Relaxed structures: Fm-3m CoSi2(110) on P4/mmm Ba2Nb5O9(001)

7 cells of CoSi2(110) on 8 of Ba2Nb5O9(001), with [1-1-1] along [120]; the film is strained by +4.3% and −4.5% in the plane and +0.0% along its normal. The learned potential PET-MAD placed the film on the substrate, for up to three pairs of terminations. DFT then relaxed up to 6 Å on each side of the interface, with the rest of the substrate held and the rest of the film rigid, and the same atoms of each slab alone.

The interface (16 Ba, 49 Co, 40 Nb, 72 O and 98 Si atoms), relaxed in r2SCAN+rVV10:
275
Lattice="4.1681 8.3361 0 -12.5041 8.3361 0 0 0 38.4" pbc="T T F"
O 0.001 2.089 6.871
O -6.254 4.17 6.869
O -2.086 4.17 6.869
O 2.082 4.17 6.869
O -8.335 6.257 6.871
O -4.167 6.257 6.871
O 0.001 6.257 6.871
O -10.422 8.338 6.869
O -6.254 8.338 6.869
O -2.086 8.338 6.869
O 2.082 8.338 6.869
O -8.335 10.425 6.871
O -4.167 10.425 6.871
O 0.001 10.425 6.871
O -6.254 12.506 6.869
O -8.335 14.593 6.871
Nb -2.078 2.091 6.986
Nb -6.245 6.259 6.986
Nb -2.078 6.259 6.986
Nb 2.091 6.259 6.986
Nb -10.414 10.427 6.986
Nb -6.245 10.427 6.986
Nb -2.078 10.427 6.986
Nb -6.246 14.595 6.986
Nb 0.001 2.083 8.926
Nb -2.081 4.161 8.926
Nb -8.335 6.251 8.926
Nb -4.167 6.251 8.926
Nb 0.001 6.251 8.926
Nb -10.417 8.329 8.926
Nb -6.249 8.329 8.926
Nb -2.081 8.329 8.926
Nb 2.087 8.329 8.926
Nb -8.335 10.419 8.926
Nb -4.167 10.419 8.926
Nb 0.001 10.42 8.926
Nb -10.417 12.497 8.926
Nb -6.249 12.497 8.926
Nb -2.081 12.497 8.926
Nb -8.335 14.588 8.926
O -4.166 4.167 9.033
O 0.002 4.167 9.033
O -12.502 8.335 9.033
O -8.334 8.335 9.033
O -4.166 8.335 9.033
O 0.002 8.335 9.033
O -8.334 12.503 9.033
O -4.166 12.503 9.033
Nb -2.082 2.085 10.985
Nb -6.25 6.253 10.985
Nb -2.082 6.253 10.985
Nb 2.086 6.253 10.985
Nb -10.418 10.421 10.985
Nb -6.25 10.421 10.985
Nb -2.082 10.421 10.985
Nb -6.25 14.589 10.985
O 0 2.084 11.097
O -6.252 4.168 11.097
O -2.084 4.168 11.097
O 2.084 4.168 11.097
O -8.336 6.252 11.097
O -4.168 6.252 11.097
O 0 6.252 11.097
O -10.42 8.336 11.097
O -6.252 8.336 11.097
O -2.084 8.336 11.097
O 2.084 8.336 11.097
O -8.336 10.42 11.097
O -4.168 10.42 11.097
O 0 10.42 11.097
O -6.252 12.504 11.097
O -8.336 14.588 11.097
Ba -4.166 4.16 13.043
Ba -8.325 8.342 13.043
Ba -4.164 8.332 13.045
Ba 0.005 8.328 13.046
Ba -8.328 12.508 13.046
Ba -4.158 12.506 13.045
O -2.086 2.092 13.1
Ba 0.006 4.163 13.05
O -6.253 6.256 13.087
O -2.08 6.265 13.096
O 2.083 6.255 13.102
Ba -12.498 8.336 13.05
O -10.427 10.421 13.099
O -6.26 10.417 13.091
O -2.086 10.429 13.091
O -6.255 14.583 13.095
Nb -2.06 2.051 15.125
O -0.003 2.08 15.074
O -6.241 4.175 15.059
O -2.079 4.18 15.076
O -4.165 6.244 15.07
Nb -2.066 6.214 15.116
O 0 6.242 15.079
Nb 2.097 6.242 15.132
O -8.334 6.257 15.072
Nb -6.239 6.25 15.114
O -10.407 8.329 15.076
O -6.243 8.333 15.062
O -2.075 8.35 15.072
O 2.09 8.342 15.09
Nb -10.407 10.437 15.124
O -8.34 10.428 15.074
Nb -6.237 10.438 15.114
O -4.171 10.419 15.074
Nb -2.063 10.396 15.114
O -0.002 10.408 15.075
O -10.409 12.503 15.093
O -6.241 12.496 15.073
O -8.332 14.59 15.075
Nb -6.244 14.615 15.115
O -2.09 2.135 16.99
O -6.26 6.255 16.977
O -2.09 6.306 16.983
O 2.082 6.266 16.995
O -10.447 10.388 16.99
O -6.283 10.389 16.979
O -2.091 10.468 16.978
O -6.266 14.554 16.983
Ba -4.173 4.12 17.191
Ba -4.149 8.325 17.21
Ba -8.296 8.378 17.195
Ba -4.146 12.514 17.21
Ba -0.022 8.244 17.26
Ba -8.273 12.577 17.265
Ba -0.007 4.104 17.358
Ba -12.459 8.364 17.361
Co -2.944 3.29 20.32
Co -3.554 6.813 20.335
Co 1.812 8.043 20.319
Co -9.541 9.158 20.321
Co -4.159 10.394 20.342
Co -10.129 12.746 20.32
Co -4.765 13.971 20.335
Si -1.231 1.763 20.356
Si -4.694 4.772 20.421
Si -1.801 5.338 20.362
Si 0.693 5.964 20.354
Si -7.792 7.676 20.422
Si -5.298 8.32 20.393
Si -2.417 8.898 20.359
Si 0.109 9.561 20.399
Si -11.251 10.688 20.357
Si -8.43 11.224 20.397
Si -5.9 11.889 20.358
Si -3.019 12.467 20.396
Si -9.01 14.824 20.353
Si -6.516 15.449 20.364
Si -4.242 2.95 22.209
Si -1.663 3.581 22.202
Si 1.1 4.116 22.198
Si -7.642 5.936 22.217
Si -4.841 6.513 22.217
Si -2.259 7.151 22.199
Si 0.517 7.703 22.196
Si 3.088 8.335 22.197
Si -10.821 8.869 22.204
Si -8.242 9.5 22.209
Si -5.449 10.073 22.206
Si -2.868 10.713 22.206
Si -8.833 13.084 22.195
Si -6.058 13.635 22.2
Co 0.01 2.057 22.271
Co -5.944 4.444 22.286
Co -0.568 5.642 22.266
Co -6.54 8.005 22.285
Co -1.17 9.218 22.261
Co -7.147 11.568 22.259
Co -7.749 15.145 22.267
Si -1.281 1.735 24.112
Co -2.959 3.256 24.104
Si -4.644 4.769 24.121
Si -1.867 5.313 24.107
Si 0.717 5.958 24.113
Co -3.552 6.826 24.105
Si -10.617 7.137 24.107
Si -7.839 7.681 24.12
Co 1.798 8.018 24.103
Si -5.241 8.337 24.119
Si -2.467 8.884 24.108
Co -9.524 9.193 24.105
Si 0.117 9.533 24.112
Co -4.158 10.393 24.106
Si -11.202 10.715 24.111
Si -8.432 11.254 24.112
Si -5.85 11.902 24.107
Si -3.075 12.449 24.12
Co -10.113 12.769 24.103
Co -4.764 13.96 24.105
Si -9.033 14.828 24.114
Co 0.01 2.058 25.994
Si -4.265 2.927 25.995
Si -1.668 3.568 25.995
Si 1.094 4.118 25.995
Co -5.944 4.439 25.994
Co -0.585 5.63 25.994
Si -7.622 5.95 25.995
Si -4.861 6.5 25.995
Si -2.264 7.141 25.995
Si 0.498 7.69 25.995
Co -6.539 8.012 25.994
Si 3.095 8.332 25.995
Si -10.815 8.881 25.995
Co -1.18 9.203 25.994
Si -8.218 9.523 25.995
Si -5.456 10.072 25.995
Si -2.859 10.714 25.995
Co -7.135 11.585 25.994
Si -8.813 13.095 25.995
Si -6.052 13.645 25.995
Co -7.73 15.157 25.994
Si -1.284 1.737 27.851
Co -2.968 3.247 27.879
Si -4.649 4.759 27.853
Si -1.879 5.31 27.851
Si 0.71 5.95 27.853
Co -3.563 6.819 27.879
Si -10.604 7.14 27.853
Si -7.833 7.692 27.851
Co 1.796 8.01 27.879
Si -5.245 8.331 27.853
Si -2.475 8.882 27.851
Co -9.518 9.201 27.879
Si 0.114 9.522 27.853
Co -4.159 10.392 27.879
Si -11.199 10.713 27.853
Si -8.429 11.264 27.851
Si -5.84 11.904 27.853
Si -3.07 12.455 27.851
Co -10.113 12.774 27.879
Co -4.754 13.965 27.879
Si -9.024 14.837 27.851
Co 0.005 2.057 29.731
Si -4.257 2.936 29.744
Si -1.683 3.562 29.748
Si 1.102 4.127 29.744
Co -5.95 4.439 29.731
Co -0.591 5.63 29.731
Si -7.638 5.944 29.748
Si -4.853 6.509 29.744
Si -2.279 7.135 29.748
Si 0.506 7.7 29.744
Co -6.545 8.011 29.731
Si 3.08 8.326 29.748
Si -10.807 8.89 29.744
Co -1.186 9.202 29.731
Si -8.233 9.517 29.748
Si -5.448 10.081 29.744
Si -2.874 10.708 29.748
Co -7.14 11.584 29.731
Si -8.829 13.09 29.748
Si -6.043 13.654 29.744
Co -7.736 15.157 29.731
Si -1.348 1.717 31.531
Si -4.6 4.782 31.534
Si -1.943 5.29 31.531
Si 0.759 5.973 31.534
Si -10.554 7.164 31.534
Si -7.898 7.671 31.531
Si -5.195 8.355 31.534
Si -2.539 8.862 31.531
Si 0.164 9.546 31.534
Si -11.15 10.737 31.534
Si -8.493 11.244 31.531
Si -5.791 11.928 31.534
Si -3.134 12.435 31.531
Si -9.089 14.817 31.531
Co -2.975 3.249 31.606
Co -3.57 6.822 31.606
Co 1.789 8.012 31.606
Co -9.525 9.203 31.606
Co -4.166 10.394 31.606
Co -10.12 12.776 31.606
Co -4.761 13.967 31.606

The strained slab of Fm-3m CoSi2(110) alone (49 Co and 98 Si atoms), relaxed in r2SCAN+rVV10:
147
Lattice="4.1681 8.3361 0 -12.5041 8.3361 0 0 0 25.6" pbc="T T F"
Si -1.364 1.801 7.193
Si 1.057 2.332 7.168
Co -2.978 3.476 7.162
Si -4.862 4.713 7.169
Si -1.633 5.356 7.17
Si 0.789 5.886 7.193
Co -3.531 6.608 7.173
Si -10.505 7.269 7.234
Si -7.984 7.744 7.243
Co 1.796 8.012 7.17
Si -5.096 8.279 7.242
Si -2.575 8.755 7.235
Co -9.549 9.415 7.173
Si 0.266 9.664 7.241
Co -4.133 10.371 7.155
Si -8.218 11.31 7.17
Si -5.836 11.897 7.199
Co -10.102 12.547 7.162
Si -3.075 12.463 7.199
Co -4.779 13.989 7.155
Si -9.177 14.697 7.242
Si -4.276 2.986 9.032
Si -1.688 3.61 9.036
Si 1.115 4.077 9.037
Si -7.661 5.944 9.014
Si -4.861 6.463 9.036
Si -2.233 7.085 9.035
Si 0.529 7.676 9.024
Co -6.539 8.011 8.995
Si 3.065 8.347 9.022
Si -10.845 8.938 9.036
Co -1.158 9.198 8.981
Si -8.217 9.56 9.036
Si -5.417 10.078 9.014
Si -2.865 10.708 9.024
Si -8.802 13.037 9.031
Si -6.045 13.65 9.026
Co -7.753 15.16 8.981
Co -0.056 2.059 9.134
Co -5.997 4.439 9.133
Co -0.518 5.627 9.135
Co -7.082 11.583 9.133
Co -2.985 3.272 10.92
Si -4.665 4.774 10.941
Si -1.872 5.31 10.939
Co -3.556 6.82 10.91
Si -10.63 7.151 10.891
Si -7.826 7.703 10.903
Co 1.798 8.011 10.921
Si -5.25 8.319 10.902
Si -2.447 8.871 10.892
Co -9.52 9.202 10.91
Si 0.122 9.529 10.901
Co -4.149 10.351 10.922
Si -11.204 10.712 10.938
Si -8.411 11.248 10.942
Co -10.091 12.75 10.92
Co -4.759 14.007 10.923
Si -9.03 14.829 10.902
Si -1.334 1.732 10.954
Si 0.762 5.954 10.953
Si -5.784 11.92 10.953
Si -3.124 12.438 10.954
Co 0.012 2.057 12.803
Si -4.263 2.926 12.803
Si -1.666 3.568 12.803
Si 1.095 4.117 12.803
Co -5.942 4.439 12.803
Co -0.583 5.63 12.803
Si -7.62 5.949 12.803
Si -4.859 6.499 12.803
Si -2.261 7.14 12.803
Si 0.5 7.69 12.803
Co -6.537 8.011 12.803
Si 3.097 8.331 12.803
Si -10.813 8.881 12.803
Co -1.178 9.202 12.803
Si -8.216 9.522 12.803
Si -5.454 10.072 12.803
Si -2.857 10.713 12.803
Co -7.133 11.584 12.803
Si -8.811 13.095 12.803
Si -6.05 13.644 12.803
Co -7.728 15.157 12.803
Si -1.282 1.737 14.659
Co -2.966 3.246 14.688
Si -4.647 4.758 14.661
Si -1.877 5.309 14.659
Si 0.712 5.949 14.661
Co -3.561 6.819 14.688
Si -10.602 7.14 14.661
Si -7.832 7.691 14.659
Co 1.798 8.01 14.688
Si -5.243 8.331 14.661
Si -2.473 8.882 14.659
Co -9.516 9.201 14.688
Si 0.116 9.521 14.661
Co -4.157 10.391 14.688
Si -11.197 10.712 14.661
Si -8.427 11.264 14.659
Si -5.838 11.903 14.661
Si -3.068 12.454 14.659
Co -10.111 12.773 14.688
Co -4.752 13.964 14.688
Si -9.022 14.836 14.659
Co 0.007 2.056 16.54
Co -5.948 4.438 16.54
Co -0.589 5.629 16.54
Co -6.543 8.011 16.54
Co -1.184 9.202 16.54
Co -7.138 11.583 16.54
Co -7.734 15.156 16.54
Si -4.255 2.935 16.553
Si -1.681 3.562 16.557
Si 1.104 4.126 16.553
Si -7.636 5.944 16.557
Si -4.851 6.508 16.553
Si -2.277 7.135 16.557
Si 0.508 7.699 16.553
Si 3.082 8.325 16.557
Si -10.805 8.89 16.553
Si -8.231 9.516 16.557
Si -5.446 10.081 16.553
Si -2.872 10.707 16.557
Si -8.827 13.089 16.557
Si -6.041 13.653 16.553
Si -1.346 1.717 18.34
Si -4.598 4.782 18.343
Si -1.941 5.289 18.34
Si 0.761 5.973 18.343
Si -10.552 7.163 18.343
Si -7.896 7.671 18.34
Si -5.193 8.354 18.343
Si -2.537 8.862 18.34
Si 0.166 9.545 18.343
Si -11.148 10.736 18.343
Si -8.491 11.243 18.34
Si -5.789 11.927 18.343
Si -3.132 12.434 18.34
Si -9.087 14.816 18.34
Co -2.973 3.248 18.415
Co -3.568 6.821 18.415
Co 1.791 8.012 18.415
Co -9.523 9.203 18.415
Co -4.164 10.394 18.415
Co -10.118 12.775 18.415
Co -4.759 13.966 18.415
